Relaxed structures from a DFT study of these cases, among others:
- the reaction Zr(OCH3)* + F* + CH3OH(g) → Zr(OCH3)2* + HF(g) at a top Zr atom (originally bonded to 6 F) on β-ZrF4(100)
- the reaction Zr(OCH3)2* + 2 F* → Zr vacancy + ZrF2(OCH3)2(g) at a top Zr atom (originally bonded to 6 F) on β-ZrF4(100)
- the reaction Zr* + 4 F* → Zr vacancy + ZrF4(g) at a top Zr atom (originally bonded to 6 F) on β-ZrF4(100)
- the reaction Zr* + 4 F* + 2 CH3OH(g) → Zr vacancy + ZrF2(OCH3)2(g) + 2 HF(g) at a top Zr atom (originally bonded to 6 F) on β-ZrF4(100)
- the etch reaction ZrF4(s) + 2 CH3OH(g) → ZrF2(OCH3)2(g) + 2 HF(g) of bulk ZrF4 (C2/c)
- the reaction Zr(OCH3)* + F* + Si(CH3)3(OCH3)(g) → Zr(OCH3)2* + SiF(CH3)3(g) at a top Zr atom (originally bonded to 6 F) on β-ZrF4(100)
- the reaction Zr* + 4 F* + 2 Si(CH3)3(OCH3)(g) → Zr vacancy + ZrF2(OCH3)2(g) + 2 SiF(CH3)3(g) at a top Zr atom (originally bonded to 6 F) on β-ZrF4(100)
- a top Zr atom (originally bonded to 6 F) carrying 1 OCH3 (the surface has 1 F fewer) on β-ZrF4(100)

They can include metastable forms and reference structures, such as a clean host or a free molecule. Learned potentials proposed many of the starting structures, and made any amorphous part.

A slab (2 C, 126 F, 6 H, 2 O and 32 Zr atoms), relaxed in r2SCAN+rVV10 with the first 54 atoms held:
168
Lattice="12.5928 0 0 3.1541 12.1914 0 0 0 32.5" pbc="T T F"
F 8.293 0.229 6.013
F 3.203 1.425 6
F 3.574 6.325 6.014
F 11.076 7.521 6
F 10.513 4.226 6.604
F 6.764 6.041 6.618
F 5.794 10.322 6.604
F 14.638 12.137 6.618
F 1.495 4.386 6.896
F 9.369 10.482 6.896
F 5.878 0.895 7.079
F 13.751 6.991 7.079
F 4.005 3.724 7.285
F 11.879 9.819 7.285
Zr 4.113 1.719 7.613
Zr 2.83 5.574 7.57
Zr 11.987 7.815 7.613
Zr 10.704 11.67 7.57
F 10.845 2.102 8.087
F 6.126 8.197 8.088
F 8.74 5.354 8.188
F 4.021 11.45 8.188
F 11.486 5.972 8.32
F 6.767 12.068 8.32
F 4.787 5.819 8.4
F 12.66 11.915 8.4
Zr 11.532 0.152 8.48
Zr 10.416 4.125 8.471
Zr 6.812 6.248 8.48
Zr 5.697 10.221 8.471
F 7.436 0.999 9.049
F 2.662 2.151 9
F 2.717 7.094 9.049
F 10.536 8.247 9.001
F 0.376 1.393 9.327
F 5.309 2.244 9.284
F 8.855 3.015 9.265
F 12.305 3.808 9.312
F 6.688 4.335 9.289
F 8.249 7.488 9.327
F 13.182 8.34 9.285
F 4.135 9.111 9.265
F 7.586 9.904 9.312
F 14.561 10.431 9.289
F 2.225 4.56 9.396
F 10.1 10.656 9.396
F 10.72 0.757 10.428
Zr 7.088 2.545 10.386
Zr 1.327 2.974 10.4
F 10.132 5.055 10.414
F 6.001 6.853 10.428
Zr 2.369 8.641 10.386
Zr 9.201 9.069 10.4
F 5.413 11.15 10.414
F 6.197 0.951 11.429
F 1.831 1.191 11.447
F 14.09 7.049 11.443
F 9.709 7.288 11.445
F 8.636 1.643 11.493
F 3.093 3.336 11.495
F 8.027 4.057 11.464
F 13.388 4.64 11.544
F 3.923 7.742 11.491
F 10.957 9.442 11.507
F 13.49 9.578 11.544
F 3.309 10.15 11.461
F 8.675 10.741 11.538
F 12.28 2.46 11.561
F 5.622 3.47 11.56
F 7.566 8.553 11.566
Zr 9.383 5.395 12.343
Zr 4.663 11.483 12.344
F 12.212 0.095 12.367
Zr 10.608 1.466 12.366
F 10.288 3.488 12.38
F 7.493 6.195 12.372
Zr 5.887 7.561 12.37
F 5.576 9.581 12.38
F 5.087 5.686 12.746
F 11.385 5.679 12.777
F 6.673 11.777 12.779
F 12.96 11.785 12.751
F 2.69 5.176 13.118
F 12.48 7.88 13.133
F 4.6 1.789 13.173
Zr 4.296 3.818 13.174
Zr 13.4 5.986 13.159
Zr 12.182 9.911 13.174
F 10.563 11.271 13.155
Zr 8.688 12.087 13.15
F 6.917 1.298 13.911
F 1.514 0.656 13.96
F 9.315 1.806 13.989
F 8.631 4.347 14.03
F 9.382 6.77 13.964
F 2.181 7.336 13.989
F 4.578 7.884 13.983
F 14.103 9.73 14.046
F 8.37 10.127 14.02
F 3.914 10.423 14.02
F 11.815 1.868 14.068
F 2.66 2.85 14.056
F 6.218 3.681 14.067
F 13.088 4.056 14.059
F 7.082 7.961 14.088
F 10.566 8.934 14.084
F 4.918 0.164 15.102
Zr 0.975 2.294 15.142
Zr 7.812 2.736 15.106
F 4.149 4.623 15.112
F 12.704 6.298 15.09
Zr 8.848 8.42 15.14
Zr 3.097 8.82 15.132
F 12.069 10.716 15.107
F 4.867 9.257 16.149
F 0.236 0.669 16.224
F 8.18 0.954 16.161
F 2.638 1.458 16.213
F 6.035 2.208 16.171
F 9.551 3.184 16.17
F 8.093 6.766 16.227
F 3.498 7.04 16.225
F 13.917 8.295 16.211
F 9.763 10.029 16.244
F 1.86 3.87 16.29
F 10.457 7.577 16.273
F 15.24 10.346 16.444
F 12.126 3.001 16.466
F 7.328 4.232 16.5
F 7.453 9.144 16.487
Zr 4.51 1.112 17.045
Zr 12.353 7.206 17.037
Zr 11.25 11.253 17.033
Zr 3.328 5.125 17.051
F 11.46 5.345 17.146
F 6.76 11.45 17.131
F 13.271 11.927 17.106
F 5.373 5.697 17.225
F 11.984 9.312 17.345
F 4.109 3.203 17.351
F 14.07 6.049 17.419
F 9.397 12.174 17.467
Zr 7.301 5.735 17.896
Zr 15.167 11.837 17.925
Zr 10.727 3.475 17.968
Zr 5.986 9.637 17.959
F 9.193 5.105 18.214
F 4.532 11.238 18.228
F 6.925 7.648 18.432
O 11.799 1.594 18.67
F 9.243 2.495 18.683
F 4.504 8.663 18.691
F 4.284 1.124 18.911
F 3.418 5.198 18.928
F 12.204 7.244 18.916
F 11.424 11.33 18.909
O 14.547 10.741 19.31
F 6.795 4.963 19.534
F 6.917 10.141 19.521
F 11.486 4.194 19.551
H 14.715 8.836 20.045
H 13.064 9.525 20.028
C 12.002 1.536 20.109
C 14.119 9.737 20.204
H 12.498 0.597 20.379
H 12.638 2.364 20.412
H 11.039 1.588 20.619
H 14.255 10.086 21.229

A slab (2 C, 126 F, 6 H, 2 O and 32 Zr atoms), relaxed in r2SCAN+rVV10 with the first 54 atoms held:
168
Lattice="12.5928 0 0 3.1541 12.1914 0 0 0 32.5" pbc="T T F"
F 8.293 0.229 6.013
F 3.203 1.425 6
F 3.574 6.325 6.014
F 11.076 7.521 6
F 10.513 4.226 6.604
F 6.764 6.041 6.618
F 5.794 10.322 6.604
F 14.638 12.137 6.618
F 1.495 4.386 6.896
F 9.369 10.482 6.896
F 5.878 0.895 7.079
F 13.751 6.991 7.079
F 4.005 3.724 7.285
F 11.879 9.819 7.285
Zr 4.113 1.719 7.613
Zr 2.83 5.574 7.57
Zr 11.987 7.815 7.613
Zr 10.704 11.67 7.57
F 10.845 2.102 8.087
F 6.126 8.197 8.088
F 8.74 5.354 8.188
F 4.021 11.45 8.188
F 11.486 5.972 8.32
F 6.767 12.068 8.32
F 4.787 5.819 8.4
F 12.66 11.915 8.4
Zr 11.532 0.152 8.48
Zr 10.416 4.125 8.471
Zr 6.812 6.248 8.48
Zr 5.697 10.221 8.471
F 7.436 0.999 9.049
F 2.662 2.151 9
F 2.717 7.094 9.049
F 10.536 8.247 9.001
F 0.376 1.393 9.327
F 5.309 2.244 9.284
F 8.855 3.015 9.265
F 12.305 3.808 9.312
F 6.688 4.335 9.289
F 8.249 7.488 9.327
F 13.182 8.34 9.285
F 4.135 9.111 9.265
F 7.586 9.904 9.312
F 14.561 10.431 9.289
F 2.225 4.56 9.396
F 10.1 10.656 9.396
F 10.72 0.757 10.428
Zr 7.088 2.545 10.386
Zr 1.327 2.974 10.4
F 10.132 5.055 10.414
F 6.001 6.853 10.428
Zr 2.369 8.641 10.386
Zr 9.201 9.069 10.4
F 5.413 11.15 10.414
F 6.196 0.951 11.43
F 1.831 1.192 11.448
F 14.09 7.048 11.443
F 9.709 7.288 11.445
F 8.636 1.643 11.493
F 3.093 3.337 11.495
F 8.027 4.057 11.464
F 13.389 4.64 11.544
F 3.922 7.742 11.491
F 10.956 9.442 11.507
F 13.491 9.578 11.545
F 3.309 10.151 11.46
F 8.675 10.741 11.538
F 12.28 2.46 11.561
F 5.622 3.47 11.56
F 7.567 8.553 11.566
Zr 9.383 5.395 12.343
Zr 4.663 11.483 12.344
F 12.212 0.096 12.367
Zr 10.608 1.466 12.366
F 10.287 3.488 12.38
F 7.493 6.195 12.371
Zr 5.887 7.561 12.37
F 5.576 9.582 12.38
F 5.087 5.686 12.746
F 11.385 5.679 12.776
F 6.672 11.777 12.78
F 12.96 11.785 12.751
F 2.69 5.176 13.119
F 12.479 7.88 13.132
Zr 8.688 12.087 13.15
F 4.6 1.789 13.175
Zr 4.296 3.818 13.174
Zr 13.399 5.986 13.158
Zr 12.181 9.911 13.174
F 10.563 11.271 13.155
F 6.917 1.299 13.91
F 1.512 0.655 13.962
F 9.315 1.806 13.989
F 8.632 4.347 14.03
F 9.382 6.77 13.964
F 2.18 7.336 13.989
F 4.578 7.884 13.983
F 14.102 9.729 14.047
F 8.37 10.126 14.018
F 3.913 10.422 14.018
F 11.815 1.867 14.07
F 2.657 2.85 14.053
F 6.219 3.682 14.067
F 13.086 4.057 14.061
F 7.082 7.961 14.087
F 10.567 8.934 14.085
F 4.921 0.163 15.102
Zr 0.975 2.294 15.142
Zr 7.812 2.736 15.106
F 4.149 4.62 15.113
F 12.704 6.3 15.089
Zr 8.847 8.42 15.14
Zr 3.097 8.82 15.131
F 12.068 10.717 15.107
F 4.867 9.258 16.147
F 0.24 0.67 16.229
F 8.18 0.954 16.162
F 2.64 1.459 16.21
F 6.035 2.209 16.169
F 9.553 3.184 16.168
F 8.09 6.767 16.226
F 3.498 7.039 16.224
F 13.918 8.294 16.212
F 9.763 10.03 16.244
F 1.861 3.871 16.288
F 10.456 7.577 16.273
F 15.24 10.348 16.443
F 12.129 2.998 16.474
F 7.331 4.23 16.503
F 7.452 9.145 16.485
Zr 4.511 1.112 17.044
Zr 12.353 7.206 17.036
Zr 11.25 11.252 17.033
Zr 3.329 5.125 17.052
F 11.46 5.344 17.141
F 6.759 11.452 17.13
F 13.271 11.925 17.105
F 5.373 5.694 17.225
F 11.984 9.312 17.343
F 4.109 3.202 17.354
F 14.069 6.049 17.418
F 9.397 12.174 17.467
Zr 7.301 5.737 17.896
Zr 15.166 11.836 17.926
Zr 10.725 3.477 17.968
Zr 5.985 9.638 17.956
F 9.195 5.113 18.211
F 4.533 11.239 18.228
F 6.923 7.65 18.429
O 11.779 1.589 18.679
F 9.232 2.508 18.682
F 4.503 8.663 18.687
F 4.293 1.124 18.911
F 3.419 5.203 18.928
F 12.201 7.242 18.914
F 11.426 11.33 18.908
O 14.55 10.731 19.305
F 11.489 4.199 19.547
F 6.798 4.967 19.537
F 6.919 10.141 19.518
H 14.726 8.824 20.032
H 13.073 9.508 20.024
C 11.927 1.524 20.125
C 14.128 9.722 20.196
H 12.423 0.59 20.408
H 12.542 2.357 20.456
H 10.946 1.563 20.598
H 14.267 10.068 21.222

A molecule (2 C, 2 F, 6 H, 2 O and 1 Zr atoms), relaxed in r2SCAN+rVV10:
13
pbc="F F F"
Zr 0.163 -1.334 0.01
F 1.787 -2.248 -0.465
F -1.187 -2.612 0.501
O 0.507 -0.185 1.499
C 0.726 0.772 2.497
H 0.584 1.78 2.097
H 0.026 0.62 3.322
H 1.745 0.687 2.882
O -0.447 -0.325 -1.495
C -0.887 0.538 -2.506
H -0.158 0.566 -3.32
H -1.844 0.192 -2.905
H -1.016 1.55 -2.116
